Relaxed structures from a DFT study of the aqueous cleavage of the Hf-O bond of Hf(OH)3-OHf(OH)3 (a cluster model of HfO2) by H2PO4⁻; 3 further explicit waters

They can include metastable forms and fragments. Learned potentials proposed many of the starting structures.

The reactants' complex (14 H, 2 Hf, 14 O and 1 P atoms, charge -1, singlet), relaxed in B3LYP-D4 in a continuum of water:
31
pbc="F F F"
O -1.763 1.851 1.278
Hf -2.356 0.289 -0.31
O -2.718 -1.096 -1.74
O -1.418 1.652 -1.531
O -1.18 -0.86 0.797
Hf 0.642 -0.978 1.565
O 0.309 0.85 2.491
O 0.642 -2.372 2.971
O 1.337 -1.877 -0.186
O 2.518 2.131 -2.729
P 2.221 1.258 -1.55
O 1.634 -0.121 -2.111
O 3.363 0.983 -0.59
O 1.046 1.86 -0.645
O -0.617 -2.957 -1.894
O -4.27 0.592 0.258
O 2.787 -0.265 1.565
H -1.636 2.773 1.009
H -3.228 -0.989 -2.555
H -1.439 1.519 -2.49
H 1.021 1.468 2.707
H -0.07 -2.637 3.57
H -0.928 1.565 1.784
H 1.504 -0.814 -1.386
H 3.054 0.239 0.707
H -1.354 -2.307 -1.851
H 0.121 1.811 -1.046
H -4.522 1.077 1.056
H 0.065 -2.604 -1.28
H 3.049 0.3 2.309
H 2.187 -2.341 -0.174

The products' complex (14 H, 2 Hf, 14 O and 1 P atoms, charge -1, singlet), relaxed in B3LYP-D4 in a continuum of water:
31
pbc="F F F"
O -0.106 -1.51 2.096
Hf -1.742 -0.731 1.118
O -1.529 0.65 -0.367
O -3.487 -0.738 2.115
O -2.018 -2.262 -0.112
Hf 1.893 -0.011 -1.033
O 1.675 -1.984 -0.753
O 3.677 0.121 -1.901
O 0.396 -0.01 -2.427
O 0.894 2.392 1.701
P 0.899 3.024 0.299
O -0.618 3.085 -0.216
O 1.468 4.407 0.213
O 1.628 2.022 -0.661
O 1.851 0.005 1.183
O -1.275 1.124 2.378
O -1.211 -2.164 -2.778
H 0.068 -2.459 2.01
H -1.058 0.363 -1.176
H -4.13 -1.455 2.016
H 1.245 -2.469 -0.037
H 4.213 -0.639 -2.17
H 0.273 0.754 -3.009
H -1.037 2.162 -0.253
H -0.596 -1.388 -2.712
H 1.56 0.909 1.518
H 1.193 -0.646 1.579
H -1.283 1.017 3.342
H -0.44 1.652 2.147
H -1.753 -2.317 -1.058
H -0.65 -2.905 -3.053

An intermediate (14 H, 2 Hf, 14 O and 1 P atoms, charge -1, singlet), relaxed in B3LYP-D4 in a continuum of water:
31
pbc="F F F"
O -2.335 -2.342 2.805
Hf -2.39 -1.335 1.059
O -2.696 -0.082 -0.853
O -4.005 -2.357 0.387
O -0.616 -1.77 0.333
Hf 1.233 -1.108 -0.03
O 1.943 -2.68 -1.108
O 2.02 -1.611 1.765
O 0.57 -0.348 -2.119
O -1.075 2.505 1.089
P -0.052 2.122 -0.075
O -0.857 1.7 -1.316
O 0.837 3.323 -0.293
O 0.754 0.894 0.428
O 3.196 -0.065 -0.613
O -2.554 0.536 1.926
O 3.325 2.561 -0.894
H -1.581 -2.415 3.406
H -3.568 0.329 -0.957
H -4.299 -2.345 -0.534
H 2.038 -2.72 -2.069
H 2.958 -1.523 1.981
H -0.033 0.445 -1.99
H -2.011 0.641 -1.041
H 0.09 -0.985 -2.67
H 3.754 -0.466 -1.296
H 3.26 0.933 -0.721
H -1.66 1.734 1.404
H -2.585 0.575 2.893
H 3.926 2.956 -0.245
H 2.414 2.896 -0.652

An intermediate (14 H, 2 Hf, 14 O and 1 P atoms, charge -1, singlet), relaxed in B3LYP-D4 in a continuum of water:
31
pbc="F F F"
O -2.034 1.828 1.442
Hf -2.518 0.359 -0.286
O -2.858 -0.926 -1.808
O -1.278 1.647 -1.32
O -1.311 -0.806 0.749
Hf 0.609 -0.724 1.29
O 0.233 0.999 2.412
O 0.624 -2.11 2.727
O 1.353 -1.888 -0.301
O 2.137 2.145 -2.384
P 2.299 1.01 -1.433
O 2.169 -0.367 -2.232
O 3.511 0.978 -0.533
O 1.027 0.935 -0.41
O -0.655 -2.644 -2.147
O -4.452 0.729 0.183
O 2.824 -0.235 1.66
H -2.063 2.782 1.276
H -3.506 -0.883 -2.524
H -1.266 1.632 -2.289
H 0.91 1.677 2.537
H 1.398 -2.471 3.179
H -1.13 1.616 1.859
H 1.912 -1.098 -1.574
H 3.216 0.257 0.865
H -1.421 -2.038 -2.028
H 0.139 1.26 -0.818
H -4.782 1.058 1.03
H 0.006 -2.365 -1.475
H 3.012 0.305 2.443
H 1.894 -2.662 -0.089

An intermediate (14 H, 2 Hf, 14 O and 1 P atoms, charge -1, singlet), relaxed in B3LYP-D4 in a continuum of water:
31
pbc="F F F"
O -0.72 -1.826 2.539
Hf -2.137 -0.895 1.382
O -3.084 0.453 -0.184
O -3.807 -1.888 1.779
O -1.034 -1.583 -0.283
Hf 1.074 -1.048 -0.882
O 2.89 -0.201 -1.358
O 1.815 -2.775 -0.108
O 0.636 -1.77 -2.716
O 0.741 3.367 -1.04
P -0.121 2.192 -0.374
O 0.244 2.076 1.105
O -1.579 2.523 -0.628
O 0.301 0.896 -1.116
O 1.221 -0.366 1.289
O -1.879 0.805 2.365
O 3.234 2.458 -1.287
H -0.516 -2.759 2.376
H -3.309 0.056 -1.041
H -4.492 -1.646 2.419
H 3.703 -0.722 -1.303
H 2.124 -2.891 0.8
H -0.091 -2.365 -2.946
H -2.531 1.288 -0.388
H 3.66 2.716 -2.117
H 0.884 0.579 1.359
H 0.654 -0.916 1.891
H 1.702 3.096 -1.149
H -1.153 1.389 2.038
H -1.566 -1.708 -1.085
H 3.138 1.463 -1.338
